Relaxed point defects in Cu2ZnGeS4 (I-42m)

Each is one defect in a periodic cell, named by the atoms that it adds and removes. Nearby atoms may have rearranged, and its site needn't be the most stable one. Unless it was free, the lattice is the bulk crystal's, which may come from another functional.

Ta in place of one Cu atom (Cu11Ge6S24TaZn6, charge -4), loosely relaxed in r2SCAN:
48
Lattice="2.6401 -7.9202 -5.3136 2.6401 7.9202 -5.3136 7.9202 -2.6401 5.3136" pbc="T T T"
Ta 4.729 2.56 -8.325
Cu 5.458 -2.664 -7.951
S 6.495 1.68 -7.111
S 4.18 -1.404 -6.516
S 9.472 -1.061 -6.49
Zn 8.094 -2.588 -5.41
Ge 5.279 5.174 -5.392
Ge 5.413 -4.932 -5.249
Ge 5.631 -0.015 -5.218
S 8.897 1.296 -4.136
S 6.636 -6.559 -4.036
S 9.354 -4.041 -4.024
S 11.925 -2.031 -3.97
S 4.027 1.214 -3.905
S 6.76 4.121 -3.896
S 6.652 -1.675 -3.835
S 4.222 6.592 -3.845
S 3.403 -3.642 -3.722
Cu 10.236 2.611 -2.871
Cu 7.829 -5.162 -2.803
Cu 5.49 2.559 -2.822
Cu 7.902 -0.198 -2.669
Cu 5.415 -7.817 -2.561
Cu 5.094 -2.662 -2.552
Cu 2.576 0.014 -2.596
Cu 10.548 -2.939 -2.399
S 11.139 0.885 -1.649
S 9.168 -6.415 -1.483
S 4.28 3.941 -1.515
S 6.561 -3.958 -1.38
S 6.786 1.317 -1.368
S 9.143 -1.561 -1.278
S 3.989 -1.191 -1.279
S 1.383 1.462 -1.31
S 9.299 3.925 -1.338
Zn 5.081 -5.173 -0.111
Zn 10.422 -5.077 -0.117
Zn 0.383 -0.156 -0.068
Zn 5.35 0.086 -0.005
Ge 8.04 2.607 -0.006
Ge 7.759 -2.697 0.05
Ge 8.162 -7.559 0.249
Zn 10.423 -0.275 0.201
S 9.064 -3.903 1.41
S 6.65 -1.281 1.382
S 9.287 1.373 1.418
Cu 7.922 0.085 2.748
Cu 5.345 -2.488 2.839

Ta in place of one Cu atom (Cu11Ge6S24TaZn6, charge -3, atomic moments summing to 0.7 μB), loosely relaxed in r2SCAN:
48
Lattice="2.6401 -7.9202 -5.3136 2.6401 7.9202 -5.3136 7.9202 -2.6401 5.3136" pbc="T T T"
Ta 4.783 2.54 -8.409
Cu 5.395 -2.599 -7.957
S 6.498 1.726 -7.089
S 6.78 -3.932 -6.761
S 4.141 -1.319 -6.533
S 9.454 -1.052 -6.496
Zn 8.061 -2.53 -5.37
Ge 5.369 -5.116 -5.343
Ge 5.223 5.17 -5.337
Ge 5.596 0.041 -5.219
S 8.897 1.31 -4.132
S 6.602 -6.549 -4.034
S 9.309 -4.022 -4.036
S 3.625 -3.793 -3.969
S 11.895 -2.029 -3.992
S 3.991 1.264 -3.9
S 6.615 -1.601 -3.826
S 6.704 4.125 -3.837
S 4.206 6.626 -3.808
Cu 10.252 2.612 -2.884
Cu 7.799 -5.147 -2.795
Cu 5.387 2.629 -2.754
Cu 7.869 -0.135 -2.652
Cu 5.072 -2.682 -2.605
Cu 2.582 -0.021 -2.631
Cu 5.398 -7.793 -2.525
Cu 10.486 -2.904 -2.422
S 11.253 0.912 -1.723
S 9.163 -6.408 -1.521
S 6.552 -3.928 -1.367
S 1.357 1.432 -1.364
S 6.73 1.361 -1.36
S 9.302 3.923 -1.351
S 9.129 -1.499 -1.297
S 3.953 -1.243 -1.296
Zn 10.428 -5.075 -0.152
Zn 5.079 -5.126 -0.064
Zn 0.356 -0.184 -0.06
Ge 7.777 -2.67 0.035
Zn 5.325 0.054 -0.038
Ge 8.011 2.635 -0.012
Zn 10.451 -0.213 0.13
Ge 8.156 -7.543 0.227
S 9.079 -3.912 1.386
S 6.636 -1.287 1.378
S 9.287 1.4 1.38
Cu 7.915 0.102 2.694
Cu 5.337 -2.489 2.846

Ta in place of one Cu atom (Cu11Ge6S24TaZn6, charge -1, atomic moments summing to 0.7 μB), loosely relaxed in r2SCAN:
48
Lattice="2.6401 -7.9202 -5.3136 2.6401 7.9202 -5.3136 7.9202 -2.6401 5.3136" pbc="T T T"
Ta 4.861 2.425 -8.463
Cu 5.366 -2.585 -7.978
S 3.541 3.597 -7.084
S 6.45 1.544 -6.832
S 6.629 -3.939 -6.664
S 4.065 -1.335 -6.563
S 9.484 -1.063 -6.494
Ge 5.351 -5.271 -5.401
Zn 8.043 -2.471 -5.359
Ge 5.323 0.06 -5.277
Ge 5.21 5.136 -5.269
S 3.95 -3.977 -4.065
S 9.244 -4.006 -4.054
S 9.023 1.344 -4.107
S 6.549 -6.517 -3.993
S 11.94 -2.147 -3.901
S 6.562 -1.33 -3.941
S 3.988 1.329 -3.917
S 6.698 4.102 -3.795
S 4.235 6.619 -3.761
Cu 10.346 2.642 -2.846
Cu 7.806 -5.156 -2.746
Cu 5.157 -2.592 -2.675
Cu 7.89 -0.019 -2.659
Cu 5.339 2.683 -2.663
Cu 2.621 -0.005 -2.639
Cu 5.39 -7.772 -2.46
Cu 10.387 -2.911 -2.429
S 9.187 -6.419 -1.509
S 6.555 -3.87 -1.39
S 1.336 1.411 -1.38
S 9.12 -1.425 -1.341
S 3.921 -1.298 -1.312
S 6.671 1.37 -1.334
S 9.308 3.919 -1.349
Zn 10.467 -5.177 -0.074
Zn 0.365 -0.265 -0.051
Zn 5.157 -5.108 -0.009
Ge 7.819 -2.641 0.016
Zn 10.468 -0.12 0.043
Zn 5.277 0.011 -0.023
Ge 7.972 2.658 -0.022
Ge 8.207 -7.592 0.228
S 9.278 1.417 1.343
S 9.141 -3.892 1.367
S 6.648 -1.295 1.375
Cu 7.917 0.11 2.658
Cu 5.356 -2.494 2.835

Ta in place of one Cu atom (Cu11Ge6S24TaZn6, charge +1, atomic moments summing to 0.7 μB), loosely relaxed in r2SCAN:
48
Lattice="2.6401 -7.9202 -5.3136 2.6401 7.9202 -5.3136 7.9202 -2.6401 5.3136" pbc="T T T"
Cu 5.278 -2.612 -7.963
Ta 5.256 2.66 -7.956
S 6.608 -3.967 -6.738
S 3.981 -1.298 -6.652
S 9.184 -1.268 -6.739
S 3.878 4.017 -6.658
S 6.615 1.293 -6.645
Ge 5.332 -5.264 -5.407
Zn 7.91 -2.64 -5.335
Ge 5.271 -0.068 -5.235
S 6.585 -6.518 -4.002
S 9.31 -3.969 -3.999
S 3.987 -3.934 -3.978
S 11.825 -1.334 -4.003
S 9.235 1.248 -3.987
S 3.976 6.603 -3.951
S 6.563 -1.351 -3.901
S 3.998 1.277 -3.934
S 6.568 4.034 -3.947
Cu 5.269 -7.841 -2.732
Cu 7.927 -5.219 -2.707
Cu 2.628 -0.01 -2.658
Cu 5.313 2.636 -2.677
Cu 10.495 2.629 -2.723
Cu 10.563 -2.65 -2.635
Cu 5.245 -2.649 -2.578
Cu 7.911 -0.025 -2.643
S 9.174 -6.609 -1.393
S 1.347 1.375 -1.395
S 6.647 1.359 -1.359
S 9.195 3.929 -1.385
S 6.64 -3.935 -1.346
S 9.197 -1.369 -1.341
S 3.91 -1.327 -1.332
Ge 7.845 -7.909 -0.102
Zn 10.466 -5.223 -0.055
Zn 0.059 -0.043 -0.095
Ge 2.643 -2.591 0.047
Ge 7.9 -2.632 0.002
Zn 5.298 0.012 -0.001
Ge 7.93 2.641 -0.02
Zn 5.319 -5.205 0.069
Zn 10.495 -0.063 0.076
S 6.639 -1.347 1.348
S 9.176 -3.906 1.353
S 9.208 1.392 1.354
Cu 7.908 0.033 2.638
Cu 5.273 -2.599 2.676

Ta in place of one Cu atom (Cu11Ge6S24TaZn6, charge +3, atomic moments summing to 0.7 μB), loosely relaxed in r2SCAN:
48
Lattice="2.6401 -7.9202 -5.3136 2.6401 7.9202 -5.3136 7.9202 -2.6401 5.3136" pbc="T T T"
Cu 5.3 -2.639 -7.962
Ta 5.258 2.638 -7.947
S 6.591 -3.981 -6.687
S 3.994 -1.314 -6.678
S 9.229 -1.261 -6.72
S 6.566 1.257 -6.563
S 3.958 4.011 -6.579
Ge 5.394 -5.364 -5.416
Zn 7.943 -2.65 -5.315
Ge 5.181 -0.115 -5.202
S 11.827 -1.285 -4.074
S 6.611 -6.543 -3.963
S 4.009 -4.002 -4.038
S 9.358 -3.959 -3.994
S 9.23 1.243 -3.952
S 6.549 -1.339 -3.925
S 4.005 1.278 -3.917
S 6.564 4.01 -3.916
S 4.003 6.567 -3.949
Cu 5.247 -7.835 -2.698
Cu 7.972 -5.213 -2.714
Cu 10.62 -2.616 -2.658
Cu 2.621 -0.01 -2.66
Cu 10.551 2.577 -2.696
Cu 5.232 -2.664 -2.616
Cu 7.888 -0.04 -2.631
Cu 5.308 2.635 -2.638
S 9.191 -6.632 -1.414
S 6.652 -3.937 -1.37
S 9.208 -1.375 -1.361
S 1.353 1.377 -1.395
S 9.228 3.902 -1.394
S 3.928 -1.325 -1.345
S 6.652 1.359 -1.348
Ge 7.813 -7.826 -0.121
Zn 10.435 -5.209 -0.084
Zn 0.105 -0.095 -0.124
Ge 7.915 -2.642 -0.013
Zn 5.341 -0.004 0.009
Ge 7.952 2.629 -0.022
Zn 5.372 -5.16 0.095
Ge 2.74 -2.561 0.081
Zn 10.447 -0.104 0.112
S 6.661 -1.377 1.349
S 9.181 -3.918 1.358
S 9.218 1.39 1.366
Cu 7.917 0.016 2.616
Cu 5.299 -2.62 2.678
